Relaxed point defects in In4Sn3O12 (P-1)

Each is one defect in a periodic cell, named by the atoms that it adds and removes. Nearby atoms may have rearranged, and its site needn't be the most stable one. Unless it was free, the lattice is the bulk crystal's, which may come from another functional.

One interstitial Cu atom (CuIn24O72Sn18, charge +1), loosely relaxed in r2SCAN:
115
Lattice="-7.188 6.1931 -0.0089 2.095 2.4184 -12.0969 -11.3366 -6.1998 -0.0057" pbc="T T T"
Cu -9.732 -0.659 -12.093
O -9.993 -2.877 -11.677
O -7.836 -1.29 -11.661
O -4.848 3.35 -11.658
O -2.64 4.835 -11.651
O -8.817 4.866 -11.665
O -11.047 3.361 -11.618
In -5.731 -1.885 -11.484
In -6.735 4.243 -11.476
In -0.629 4.093 -11.443
Sn -4.733 1.342 -10.983
O -13.067 1.531 -10.954
Sn -5.751 7.51 -11.023
Sn -11.006 1.402 -10.867
O -6.818 1.605 -10.924
O -0.663 1.609 -10.937
O -10.639 -0.523 -10.17
O -4.449 -0.51 -10.187
O -5.448 5.676 -10.191
In -9.779 4.446 -9.862
In -3.619 4.429 -9.854
In -8.699 -1.82 -9.796
O -15.768 2.189 -9.69
O -9.572 2.243 -9.667
O -3.408 2.228 -9.676
O -6.423 -2.342 -9.454
O -1.265 3.847 -9.401
O -7.426 3.872 -9.433
Sn -13.844 1.832 -9.054
Sn -1.485 1.836 -9.029
Sn -7.644 1.857 -9.04
O -14.177 -0.147 -8.596
O -8.02 -0.132 -8.604
O -11.898 1.388 -8.617
O -9.049 6.06 -8.604
O -5.744 1.368 -8.531
O 0.418 1.359 -8.513
In -11.666 -0.789 -8.27
In -5.478 -0.774 -8.277
In -6.487 5.42 -8.273
O -9.791 -1.989 -7.959
O -10.815 4.217 -7.975
O -4.631 4.222 -7.958
In -9.581 -3.932 -7.17
In -10.581 2.28 -7.197
In -4.412 2.276 -7.178
O -14.59 2.114 -7.147
O -8.409 2.109 -7.131
O -2.24 2.11 -7.12
Sn -14.821 -0.68 -6.675
Sn -8.646 -0.662 -6.682
Sn -9.662 5.522 -6.682
O -12.809 -1.332 -6.575
O -6.637 -1.329 -6.59
O -10.481 0.194 -6.567
O -7.648 4.871 -6.58
O -4.299 0.188 -6.538
O -5.307 6.386 -6.517
O -11.1 -3.97 -5.551
O -12.124 2.232 -5.604
O -5.941 2.237 -5.578
O -8.772 -2.444 -5.543
O -9.782 3.746 -5.543
O -3.605 3.754 -5.525
Sn -6.759 -3.096 -5.442
Sn -7.766 3.096 -5.44
Sn -1.597 3.086 -5.431
O -14.18 0.309 -4.983
O -8.001 0.314 -4.994
O -1.834 0.318 -4.983
In -12 0.158 -4.944
In -5.828 0.151 -4.941
In -6.85 6.338 -4.922
O -11.789 -1.786 -4.158
O -5.611 -1.795 -4.158
O -6.612 4.4 -4.149
In -9.917 -2.987 -3.848
In -10.942 3.202 -3.849
In -4.759 3.197 -3.837
O -10.661 1.068 -3.597
O -4.5 1.053 -3.58
O -7.401 -3.629 -3.522
O -16.868 1.033 -3.512
O -8.381 2.557 -3.519
O -2.229 2.559 -3.51
Sn -14.924 0.586 -3.072
Sn -8.757 0.588 -3.085
Sn -2.597 0.57 -3.072
O -15.156 -1.432 -2.663
O -8.979 -1.424 -2.715
O -10.004 4.748 -2.689
O -0.667 0.183 -2.453
O -12.999 0.231 -2.445
O -6.836 0.195 -2.434
In -12.879 -1.955 -2.321
In -6.623 -2.003 -2.263
In -7.649 4.172 -2.263
O -10.949 -3.251 -1.946
O -11.982 2.944 -1.933
O -5.792 2.935 -1.929
Sn -10.579 -5.17 -1.247
O -9.576 0.815 -1.177
O -3.421 0.826 -1.19
O -15.705 0.886 -1.172
Sn -11.677 1.11 -1.106
Sn -5.506 1.083 -1.132
In -9.607 -1.658 -0.673
In -15.849 -1.887 -0.636
In -3.506 -1.819 -0.638
O -13.741 -2.481 -0.456
O -7.601 -2.407 -0.464
O -11.585 -0.893 -0.451
O -5.391 -0.924 -0.456
O -8.613 3.751 -0.46
O -6.385 5.259 -0.509

One interstitial Cu atom (CuIn24O72Sn18, charge +3, atomic moments summing to 1.9 μB), loosely relaxed in r2SCAN:
115
Lattice="-7.188 6.1931 -0.0089 2.095 2.4184 -12.0969 -11.3366 -6.1998 -0.0057" pbc="T T T"
O -9.939 -2.659 -11.864
O -4.855 3.357 -11.664
O -2.648 4.799 -11.665
O -8.816 4.885 -11.665
O -7.887 -1.065 -11.589
O -11.035 3.362 -11.594
In -5.734 -1.833 -11.495
In -0.684 3.969 -11.49
In -6.747 4.219 -11.451
O -13.027 1.474 -10.993
O -0.567 1.714 -10.971
Sn -5.715 7.483 -11.049
Sn -4.717 1.366 -10.948
O -6.8 1.701 -10.901
Sn -10.992 1.463 -10.729
O -10.483 -0.486 -10.282
O -4.451 -0.504 -10.181
O -5.442 5.678 -10.183
In -3.631 4.44 -9.857
O -15.753 2.238 -9.806
In -9.75 4.499 -9.836
In -8.598 -1.791 -9.746
O -3.327 2.265 -9.723
O -9.552 2.302 -9.58
O -6.409 -2.364 -9.494
O -7.435 3.91 -9.403
O -1.185 3.877 -9.424
Sn -13.861 1.803 -9.095
Sn -7.612 1.891 -9.009
Sn -1.442 1.869 -9.01
O -11.866 1.357 -8.694
O -14.176 -0.15 -8.604
O -7.946 -0.111 -8.572
O -1.848 -0.093 -8.586
O -5.683 1.41 -8.578
O 0.456 1.375 -8.519
In -11.632 -0.808 -8.279
In -5.478 -0.75 -8.27
In -6.475 5.434 -8.247
O -9.768 -1.976 -7.977
O -10.824 4.232 -7.976
O -4.627 4.235 -7.95
O -14.594 2.107 -7.185
In -10.559 2.289 -7.215
In -4.412 2.292 -7.153
In -9.59 -3.918 -7.133
O -8.387 2.079 -7.102
O -2.242 2.155 -7.137
Sn -14.826 -0.669 -6.666
Sn -8.635 -0.655 -6.676
Sn -9.672 5.517 -6.683
O -6.639 -1.353 -6.6
O -12.806 -1.317 -6.572
O -10.482 0.194 -6.597
O -7.655 4.873 -6.569
O -4.307 0.198 -6.536
O -5.309 6.399 -6.473
O -12.135 2.211 -5.647
O -5.949 2.219 -5.574
O -11.11 -3.977 -5.518
Sn -6.767 -3.114 -5.451
O -8.787 -2.467 -5.544
O -9.789 3.736 -5.549
O -3.617 3.77 -5.51
Sn -7.772 3.092 -5.435
Sn -1.62 3.07 -5.433
In -12.002 0.134 -4.983
In -5.843 0.125 -4.956
O -8.014 0.261 -4.971
O -1.868 0.338 -5.009
O -14.186 0.305 -4.941
In -6.885 6.32 -4.905
O -5.63 -1.819 -4.16
O -11.825 -1.808 -4.138
O -6.619 4.377 -4.143
In -10.969 3.175 -3.872
In -9.96 -2.975 -3.837
In -4.778 3.165 -3.839
O -10.711 1.04 -3.592
O -7.419 -3.633 -3.513
O -4.572 1.005 -3.534
O -8.409 2.509 -3.524
O -2.311 2.527 -3.537
O -16.914 1.052 -3.432
Sn -8.813 0.547 -3.098
Sn -2.644 0.525 -3.101
Sn -14.92 0.607 -3.031
O -9.071 -1.461 -2.686
O -10.009 4.699 -2.717
O -15.184 -1.42 -2.621
O -0.703 0.114 -2.532
In -12.994 -1.993 -2.369
O -6.929 0.151 -2.386
In -6.625 -2.024 -2.253
O -13.027 0.171 -2.321
In -7.695 4.111 -2.284
O -12.002 2.93 -1.936
O -5.805 2.919 -1.928
O -11.108 -3.298 -1.835
Sn -10.6 -5.247 -1.387
O -3.457 0.714 -1.209
Sn -5.539 1.049 -1.159
O -9.689 0.702 -1.139
O -15.754 0.935 -1.131
Sn -11.73 1.125 -1.071
In -3.509 -1.804 -0.66
In -15.861 -1.95 -0.62
In -9.571 -1.554 -0.619
O -13.707 -2.72 -0.526
O -8.628 3.724 -0.455
O -6.41 5.246 -0.526
O -7.607 -2.384 -0.445
O -5.401 -0.942 -0.444
O -11.654 -1.126 -0.254
Cu -11.844 -3.102 -0.01

One interstitial Cu atom (CuIn24O72Sn18, charge +2, atomic moments summing to 1 μB), relaxed in r2SCAN:
115
Lattice="-7.188 6.1931 -0.0089 2.095 2.4184 -12.0969 -11.3366 -6.1998 -0.0057" pbc="T T T"
O -9.97 -2.894 -11.768
O -4.843 3.365 -11.666
O -2.615 4.795 -11.662
O -8.811 4.871 -11.662
O -7.902 -1.161 -11.625
O -11.064 3.394 -11.577
In -5.744 -1.828 -11.493
In -0.638 3.97 -11.474
In -6.734 4.245 -11.462
Sn -5.727 7.511 -11.057
Sn -4.725 1.375 -10.955
O -13.037 1.487 -10.988
O -0.644 1.646 -10.945
O -6.806 1.677 -10.902
Sn -10.984 1.455 -10.797
O -10.483 -0.491 -10.278
O -4.457 -0.485 -10.177
O -5.434 5.693 -10.193
In -9.771 4.481 -9.85
In -3.621 4.451 -9.865
In -8.614 -1.815 -9.757
O -15.747 2.199 -9.737
O -3.364 2.269 -9.688
O -9.546 2.288 -9.613
O -6.415 -2.351 -9.481
O -7.42 3.908 -9.414
O -1.186 3.865 -9.414
Sn -13.84 1.81 -9.087
Sn -7.619 1.892 -9.014
Sn -1.462 1.853 -9.017
O -11.855 1.367 -8.694
O -14.148 -0.153 -8.6
O -7.959 -0.112 -8.58
O -1.859 -0.111 -8.588
O -5.703 1.407 -8.556
O 0.44 1.372 -8.511
In -11.627 -0.799 -8.29
In -5.478 -0.748 -8.271
In -6.475 5.437 -8.262
O -9.771 -1.976 -7.974
O -10.828 4.225 -7.976
O -4.621 4.246 -7.954
In -9.578 -3.92 -7.152
O -14.577 2.109 -7.174
In -10.565 2.288 -7.211
In -4.407 2.296 -7.166
O -8.394 2.097 -7.109
O -2.236 2.139 -7.128
Sn -14.814 -0.666 -6.67
Sn -8.634 -0.653 -6.68
Sn -9.669 5.518 -6.683
O -12.796 -1.317 -6.573
O -6.633 -1.341 -6.593
O -10.478 0.199 -6.595
O -7.647 4.878 -6.574
O -4.301 0.2 -6.538
O -5.299 6.404 -6.486
O -12.131 2.217 -5.637
O -5.941 2.226 -5.576
O -11.1 -3.971 -5.524
O -8.782 -2.454 -5.547
O -9.783 3.741 -5.547
O -3.609 3.769 -5.52
Sn -6.764 -3.107 -5.449
Sn -7.761 3.1 -5.437
Sn -1.606 3.081 -5.434
In -11.999 0.148 -4.967
O -14.189 0.312 -4.955
O -8.006 0.289 -4.984
O -1.849 0.331 -5.005
In -5.835 0.131 -4.947
In -6.866 6.331 -4.913
O -5.622 -1.819 -4.158
O -11.806 -1.796 -4.145
O -6.601 4.394 -4.146
In -10.957 3.183 -3.86
In -9.949 -2.973 -3.829
In -4.761 3.175 -3.842
O -4.538 1.02 -3.559
O -10.682 1.054 -3.601
O -7.433 -3.62 -3.52
O -8.384 2.538 -3.524
O -2.283 2.54 -3.533
O -16.911 1.051 -3.435
Sn -2.623 0.535 -3.1
Sn -8.78 0.573 -3.094
Sn -14.927 0.609 -3.043
O -9.054 -1.439 -2.698
O -10.012 4.713 -2.708
O -15.164 -1.422 -2.639
O -0.697 0.137 -2.504
In -12.964 -1.956 -2.362
O -13.019 0.222 -2.395
O -6.878 0.157 -2.422
In -7.661 4.139 -2.272
In -6.623 -2.026 -2.248
O -11.998 2.927 -1.929
O -5.785 2.909 -1.936
O -11.094 -3.285 -1.844
Sn -10.594 -5.231 -1.326
O -3.437 0.749 -1.212
O -9.598 0.779 -1.167
Sn -5.518 1.051 -1.155
O -15.73 0.931 -1.142
Sn -11.704 1.108 -1.068
In -3.51 -1.819 -0.65
In -15.835 -1.948 -0.627
In -9.604 -1.545 -0.638
O -13.676 -2.613 -0.495
O -8.621 3.747 -0.461
O -6.367 5.223 -0.547
O -7.627 -2.37 -0.45
O -11.611 -0.882 -0.358
O -5.399 -0.939 -0.444
Cu -11.836 -3.099 -0.014
